Relaxed structures from a DFT study of CH3CH2CH3 adsorbed on Al-terminated θ-CuAl2(001)

They can include metastable forms and reference structures, such as a clean host or a free molecule. Learned potentials proposed many of the starting structures, and made any amorphous part.

A slab (Al64C3Cu24H8), relaxed in rev-vdW-DF2 with the first 48 atoms held:
99
Lattice="12.0884 0 0 0 12.0884 0 0 0 25" pbc="T T F"
Al 3.979 0.957 6
Al 10.023 0.957 6
Al 0.957 2.065 6
Al 7.001 2.065 6
Al 5.088 3.979 6
Al 11.132 3.979 6
Al 2.065 5.088 6
Al 8.11 5.088 6
Al 3.979 7.001 6
Al 10.023 7.001 6
Al 0.957 8.11 6
Al 7.001 8.11 6
Al 5.088 10.023 6
Al 11.132 10.023 6
Al 2.065 11.132 6
Al 8.11 11.132 6
Cu 0 0 7.218
Cu 6.044 0 7.218
Cu 3.022 3.022 7.218
Cu 9.066 3.022 7.218
Cu 0 6.044 7.218
Cu 6.044 6.044 7.218
Cu 3.022 9.066 7.218
Cu 9.066 9.066 7.218
Al 2.065 0.957 8.435
Al 8.11 0.957 8.435
Al 5.088 2.065 8.435
Al 11.132 2.065 8.435
Al 0.957 3.979 8.435
Al 7.001 3.979 8.435
Al 3.979 5.088 8.435
Al 10.023 5.088 8.435
Al 2.065 7.001 8.435
Al 8.11 7.001 8.435
Al 5.088 8.11 8.435
Al 11.132 8.11 8.435
Al 0.957 10.023 8.435
Al 7.001 10.023 8.435
Al 3.979 11.132 8.435
Al 10.023 11.132 8.435
Cu 0 0 9.653
Cu 6.044 0 9.653
Cu 3.022 3.022 9.653
Cu 9.066 3.022 9.653
Cu 0 6.044 9.653
Cu 6.044 6.044 9.653
Cu 3.022 9.066 9.653
Cu 9.066 9.066 9.653
Al 3.966 0.944 10.816
Al 10.006 0.94 10.813
Al 0.95 2.079 10.808
Al 6.99 2.075 10.816
Al 5.101 3.967 10.816
Al 11.147 3.97 10.808
Al 2.077 5.099 10.813
Al 8.12 5.097 10.815
Al 3.967 6.989 10.817
Al 10.01 6.988 10.815
Al 0.945 8.123 10.816
Al 6.989 8.12 10.817
Al 5.098 10.011 10.817
Al 11.141 10.012 10.816
Al 2.075 11.142 10.816
Al 8.117 11.139 10.815
Cu 12.082 0.002 12.126
Cu 3.027 3.02 12.123
Cu 9.069 3.016 12.126
Cu 6.042 6.043 12.125
Cu 12.086 6.048 12.123
Cu 3.021 9.065 12.126
Cu 9.064 9.06 12.124
Cu 6.038 12.086 12.124
Al 2.087 0.931 13.102
Al 8.131 0.922 13.101
Al 5.122 2.096 13.1
Al 11.188 2.12 13.06
Al 0.947 3.969 13.106
Al 6.979 3.951 13.106
Al 3.947 5.115 13.101
Al 9.993 5.113 13.096
Al 2.092 6.97 13.101
Al 8.137 6.966 13.103
Al 5.12 8.142 13.1
Al 11.162 8.143 13.1
Al 0.928 9.999 13.106
Al 6.975 9.997 13.107
Al 3.941 11.163 13.101
Al 9.986 11.154 13.1
H 10.587 1.494 15.533
H 10.846 3.95 16.1
H 0.783 2.32 16.238
H 9.215 3.353 16.49
C 10.779 1.826 16.576
H 0.516 0.633 16.74
C 10.281 3.258 16.747
C 0.175 1.669 16.889
H 10.185 1.142 17.205
H 10.41 3.6 17.786
H 0.391 1.949 17.932

A slab (Al64C3Cu24H8), relaxed in rev-vdW-DF2 with the first 48 atoms held:
99
Lattice="12.0884 0 0 0 12.0884 0 0 0 25" pbc="T T F"
Al 3.979 0.957 6
Al 10.023 0.957 6
Al 0.957 2.065 6
Al 7.001 2.065 6
Al 5.088 3.979 6
Al 11.132 3.979 6
Al 2.065 5.088 6
Al 8.11 5.088 6
Al 3.979 7.001 6
Al 10.023 7.001 6
Al 0.957 8.11 6
Al 7.001 8.11 6
Al 5.088 10.023 6
Al 11.132 10.023 6
Al 2.065 11.132 6
Al 8.11 11.132 6
Cu 0 0 7.218
Cu 6.044 0 7.218
Cu 3.022 3.022 7.218
Cu 9.066 3.022 7.218
Cu 0 6.044 7.218
Cu 6.044 6.044 7.218
Cu 3.022 9.066 7.218
Cu 9.066 9.066 7.218
Al 2.065 0.957 8.435
Al 8.11 0.957 8.435
Al 5.088 2.065 8.435
Al 11.132 2.065 8.435
Al 0.957 3.979 8.435
Al 7.001 3.979 8.435
Al 3.979 5.088 8.435
Al 10.023 5.088 8.435
Al 2.065 7.001 8.435
Al 8.11 7.001 8.435
Al 5.088 8.11 8.435
Al 11.132 8.11 8.435
Al 0.957 10.023 8.435
Al 7.001 10.023 8.435
Al 3.979 11.132 8.435
Al 10.023 11.132 8.435
Cu 0 0 9.653
Cu 6.044 0 9.653
Cu 3.022 3.022 9.653
Cu 9.066 3.022 9.653
Cu 0 6.044 9.653
Cu 6.044 6.044 9.653
Cu 3.022 9.066 9.653
Cu 9.066 9.066 9.653
Al 10.012 0.945 10.816
Al 3.968 0.95 10.812
Al 0.946 2.077 10.815
Al 6.99 2.076 10.816
Al 5.099 3.967 10.817
Al 11.143 3.967 10.816
Al 2.076 5.101 10.816
Al 8.121 5.099 10.817
Al 3.968 6.99 10.814
Al 10.012 6.99 10.816
Al 0.944 8.12 10.812
Al 6.992 8.119 10.816
Al 5.103 10.008 10.812
Al 11.142 10.01 10.815
Al 2.077 11.148 10.81
Al 8.122 11.142 10.817
Cu 3.024 3.029 12.124
Cu 9.067 3.021 12.126
Cu 0.001 6.042 12.124
Cu 6.046 6.04 12.124
Cu 3.025 9.072 12.123
Cu 9.067 9.066 12.124
Cu 0.001 12.086 12.125
Cu 6.047 12.087 12.124
Al 2.087 0.943 13.105
Al 8.14 0.926 13.103
Al 5.111 2.088 13.106
Al 11.162 2.091 13.103
Al 0.927 3.947 13.101
Al 6.968 3.942 13.1
Al 3.945 5.127 13.099
Al 9.992 5.119 13.1
Al 2.089 6.983 13.106
Al 8.137 6.974 13.105
Al 5.119 8.135 13.099
Al 11.157 8.132 13.106
Al 0.922 9.985 13.088
Al 6.972 9.991 13.102
Al 3.939 11.18 13.075
Al 9.996 11.159 13.103
H 3.367 9.192 15.6
H 1.786 11.097 16.108
H 4.364 11.458 16.147
H 1.111 9.536 16.635
C 3.299 9.614 16.62
H 5.426 10.131 16.675
C 1.926 10.255 16.809
C 4.444 10.601 16.839
H 3.409 8.759 17.308
H 1.811 10.656 17.828
H 4.428 11.007 17.862

A slab (Al64C3Cu24H8), relaxed in rev-vdW-DF2 with the first 48 atoms held:
99
Lattice="12.0884 0 0 0 12.0884 0 0 0 25" pbc="T T F"
Al 3.979 0.957 6
Al 10.023 0.957 6
Al 0.957 2.065 6
Al 7.001 2.065 6
Al 5.088 3.979 6
Al 11.132 3.979 6
Al 2.065 5.088 6
Al 8.11 5.088 6
Al 3.979 7.001 6
Al 10.023 7.001 6
Al 0.957 8.11 6
Al 7.001 8.11 6
Al 5.088 10.023 6
Al 11.132 10.023 6
Al 2.065 11.132 6
Al 8.11 11.132 6
Cu 0 0 7.218
Cu 6.044 0 7.218
Cu 3.022 3.022 7.218
Cu 9.066 3.022 7.218
Cu 0 6.044 7.218
Cu 6.044 6.044 7.218
Cu 3.022 9.066 7.218
Cu 9.066 9.066 7.218
Al 2.065 0.957 8.435
Al 8.11 0.957 8.435
Al 5.088 2.065 8.435
Al 11.132 2.065 8.435
Al 0.957 3.979 8.435
Al 7.001 3.979 8.435
Al 3.979 5.088 8.435
Al 10.023 5.088 8.435
Al 2.065 7.001 8.435
Al 8.11 7.001 8.435
Al 5.088 8.11 8.435
Al 11.132 8.11 8.435
Al 0.957 10.023 8.435
Al 7.001 10.023 8.435
Al 3.979 11.132 8.435
Al 10.023 11.132 8.435
Cu 0 0 9.653
Cu 6.044 0 9.653
Cu 3.022 3.022 9.653
Cu 9.066 3.022 9.653
Cu 0 6.044 9.653
Cu 6.044 6.044 9.653
Cu 3.022 9.066 9.653
Cu 9.066 9.066 9.653
Al 3.968 0.946 10.817
Al 10.013 0.945 10.816
Al 0.946 2.073 10.813
Al 6.99 2.077 10.816
Al 5.1 3.968 10.817
Al 11.144 3.963 10.812
Al 2.079 5.101 10.813
Al 8.118 5.099 10.813
Al 3.969 6.991 10.815
Al 10.008 6.989 10.811
Al 0.946 8.122 10.812
Al 6.99 8.12 10.816
Al 5.1 10.012 10.816
Al 11.144 10.012 10.814
Al 2.077 11.144 10.816
Al 8.122 11.143 10.816
Cu 6.046 0 12.126
Cu 3.025 3.024 12.125
Cu 9.068 3.021 12.125
Cu 0 6.039 12.126
Cu 6.043 6.044 12.124
Cu 3.025 9.07 12.124
Cu 9.068 9.066 12.124
Cu 0.002 12.084 12.123
Al 2.089 0.934 13.106
Al 8.142 0.926 13.102
Al 5.122 2.098 13.101
Al 11.156 2.082 13.107
Al 0.92 3.932 13.081
Al 6.977 3.954 13.105
Al 3.949 5.122 13.1
Al 9.982 5.125 13.084
Al 2.095 6.977 13.097
Al 8.131 6.978 13.107
Al 5.116 8.137 13.104
Al 11.165 8.139 13.09
Al 0.93 9.992 13.103
Al 6.972 9.991 13.101
Al 3.946 11.168 13.099
Al 9.997 11.159 13.103
H 10.938 4.858 15.7
H 1.289 5.474 15.951
H 11.536 7.304 15.986
H 0.946 3.871 16.646
C 0.736 4.947 16.748
C 11.33 5.244 16.663
H 9.938 6.932 16.677
C 11.016 6.733 16.775
H 10.791 4.687 17.447
H 1.153 5.282 17.711
H 11.35 7.137 17.744

A slab (Al64C3Cu24H8), relaxed in rev-vdW-DF2 with the first 48 atoms held:
99
Lattice="12.0884 0 0 0 12.0884 0 0 0 25" pbc="T T F"
Al 3.979 0.957 6
Al 10.023 0.957 6
Al 0.957 2.065 6
Al 7.001 2.065 6
Al 5.088 3.979 6
Al 11.132 3.979 6
Al 2.065 5.088 6
Al 8.11 5.088 6
Al 3.979 7.001 6
Al 10.023 7.001 6
Al 0.957 8.11 6
Al 7.001 8.11 6
Al 5.088 10.023 6
Al 11.132 10.023 6
Al 2.065 11.132 6
Al 8.11 11.132 6
Cu 0 0 7.218
Cu 6.044 0 7.218
Cu 3.022 3.022 7.218
Cu 9.066 3.022 7.218
Cu 0 6.044 7.218
Cu 6.044 6.044 7.218
Cu 3.022 9.066 7.218
Cu 9.066 9.066 7.218
Al 2.065 0.957 8.435
Al 8.11 0.957 8.435
Al 5.088 2.065 8.435
Al 11.132 2.065 8.435
Al 0.957 3.979 8.435
Al 7.001 3.979 8.435
Al 3.979 5.088 8.435
Al 10.023 5.088 8.435
Al 2.065 7.001 8.435
Al 8.11 7.001 8.435
Al 5.088 8.11 8.435
Al 11.132 8.11 8.435
Al 0.957 10.023 8.435
Al 7.001 10.023 8.435
Al 3.979 11.132 8.435
Al 10.023 11.132 8.435
Cu 0 0 9.653
Cu 6.044 0 9.653
Cu 3.022 3.022 9.653
Cu 9.066 3.022 9.653
Cu 0 6.044 9.653
Cu 6.044 6.044 9.653
Cu 3.022 9.066 9.653
Cu 9.066 9.066 9.653
Al 3.968 0.946 10.815
Al 10.008 0.944 10.811
Al 0.946 2.078 10.812
Al 6.99 2.076 10.816
Al 5.1 3.968 10.816
Al 11.144 3.968 10.814
Al 2.077 5.1 10.816
Al 8.122 5.099 10.816
Al 3.968 6.99 10.817
Al 10.013 6.989 10.816
Al 0.946 8.118 10.814
Al 6.99 8.121 10.817
Al 5.099 10.012 10.817
Al 11.145 10.007 10.812
Al 2.078 11.144 10.814
Al 8.117 11.143 10.812
Cu 6.041 0 12.123
Cu 3.025 3.025 12.123
Cu 9.068 3.022 12.124
Cu 0.001 6.041 12.124
Cu 6.045 6.044 12.126
Cu 3.026 9.067 12.125
Cu 9.068 9.065 12.124
Cu 12.087 12.084 12.126
Al 2.093 0.933 13.098
Al 8.129 0.933 13.105
Al 5.116 2.093 13.103
Al 11.166 2.097 13.089
Al 0.932 3.95 13.104
Al 6.972 3.947 13.102
Al 3.947 5.122 13.1
Al 9.997 5.114 13.103
Al 2.09 6.976 13.106
Al 8.142 6.97 13.101
Al 5.124 8.144 13.1
Al 11.158 8.129 13.106
Al 0.923 9.981 13.087
Al 6.979 10.001 13.106
Al 3.946 11.165 13.101
Al 9.979 11.17 13.08
H 10.765 10.931 15.695
H 11.09 1.338 16.014
H 1.032 11.805 15.968
H 0.863 10.169 16.647
H 9.538 0.784 16.684
C 11.107 11.347 16.664
C 10.63 0.703 16.791
C 0.536 11.214 16.758
H 10.627 10.725 17.438
H 0.908 11.583 17.727
H 10.91 1.129 17.767

A slab (Al64C3Cu24H8), relaxed in rev-vdW-DF2 with the first 48 atoms held:
99
Lattice="12.0884 0 0 0 12.0884 0 0 0 25" pbc="T T F"
Al 3.979 0.957 6
Al 10.023 0.957 6
Al 0.957 2.065 6
Al 7.001 2.065 6
Al 5.088 3.979 6
Al 11.132 3.979 6
Al 2.065 5.088 6
Al 8.11 5.088 6
Al 3.979 7.001 6
Al 10.023 7.001 6
Al 0.957 8.11 6
Al 7.001 8.11 6
Al 5.088 10.023 6
Al 11.132 10.023 6
Al 2.065 11.132 6
Al 8.11 11.132 6
Cu 0 0 7.218
Cu 6.044 0 7.218
Cu 3.022 3.022 7.218
Cu 9.066 3.022 7.218
Cu 0 6.044 7.218
Cu 6.044 6.044 7.218
Cu 3.022 9.066 7.218
Cu 9.066 9.066 7.218
Al 2.065 0.957 8.435
Al 8.11 0.957 8.435
Al 5.088 2.065 8.435
Al 11.132 2.065 8.435
Al 0.957 3.979 8.435
Al 7.001 3.979 8.435
Al 3.979 5.088 8.435
Al 10.023 5.088 8.435
Al 2.065 7.001 8.435
Al 8.11 7.001 8.435
Al 5.088 8.11 8.435
Al 11.132 8.11 8.435
Al 0.957 10.023 8.435
Al 7.001 10.023 8.435
Al 3.979 11.132 8.435
Al 10.023 11.132 8.435
Cu 0 0 9.653
Cu 6.044 0 9.653
Cu 3.022 3.022 9.653
Cu 9.066 3.022 9.653
Cu 0 6.044 9.653
Cu 6.044 6.044 9.653
Cu 3.022 9.066 9.653
Cu 9.066 9.066 9.653
Al 3.968 0.948 10.817
Al 10.014 0.941 10.808
Al 0.945 2.078 10.815
Al 6.984 2.083 10.813
Al 5.095 3.971 10.815
Al 11.142 3.968 10.815
Al 2.076 5.099 10.817
Al 8.12 5.099 10.814
Al 3.966 6.99 10.817
Al 10.012 6.988 10.817
Al 0.945 8.121 10.817
Al 6.988 8.123 10.816
Al 5.098 10.014 10.816
Al 11.143 10.011 10.813
Al 2.079 11.144 10.816
Al 8.123 11.139 10.809
Cu 0.004 0.003 12.123
Cu 6.046 0.006 12.127
Cu 3.018 3.024 12.124
Cu 9.061 3.019 12.124
Cu 12.087 6.046 12.126
Cu 6.042 6.051 12.123
Cu 3.02 9.068 12.125
Cu 9.064 9.061 12.124
Al 2.098 0.927 13.101
Al 8.164 0.901 13.062
Al 5.113 2.103 13.101
Al 11.158 2.096 13.095
Al 0.923 3.951 13.103
Al 6.968 3.959 13.099
Al 3.953 5.114 13.106
Al 9.996 5.108 13.106
Al 2.098 6.969 13.1
Al 8.141 6.965 13.099
Al 5.118 8.147 13.101
Al 11.16 8.141 13.101
Al 0.926 9.997 13.102
Al 6.975 10.001 13.103
Al 10.012 11.141 13.106
Al 3.954 11.161 13.106
H 7.813 1.833 15.532
H 10.121 0.989 16.13
H 8.049 11.498 16.231
H 9.927 2.711 16.541
C 8.068 1.56 16.577
H 6.466 0.075 16.699
C 9.574 1.696 16.778
C 7.55 0.155 16.873
H 7.536 2.297 17.203
H 9.857 1.473 17.819
H 7.747 11.962 17.92
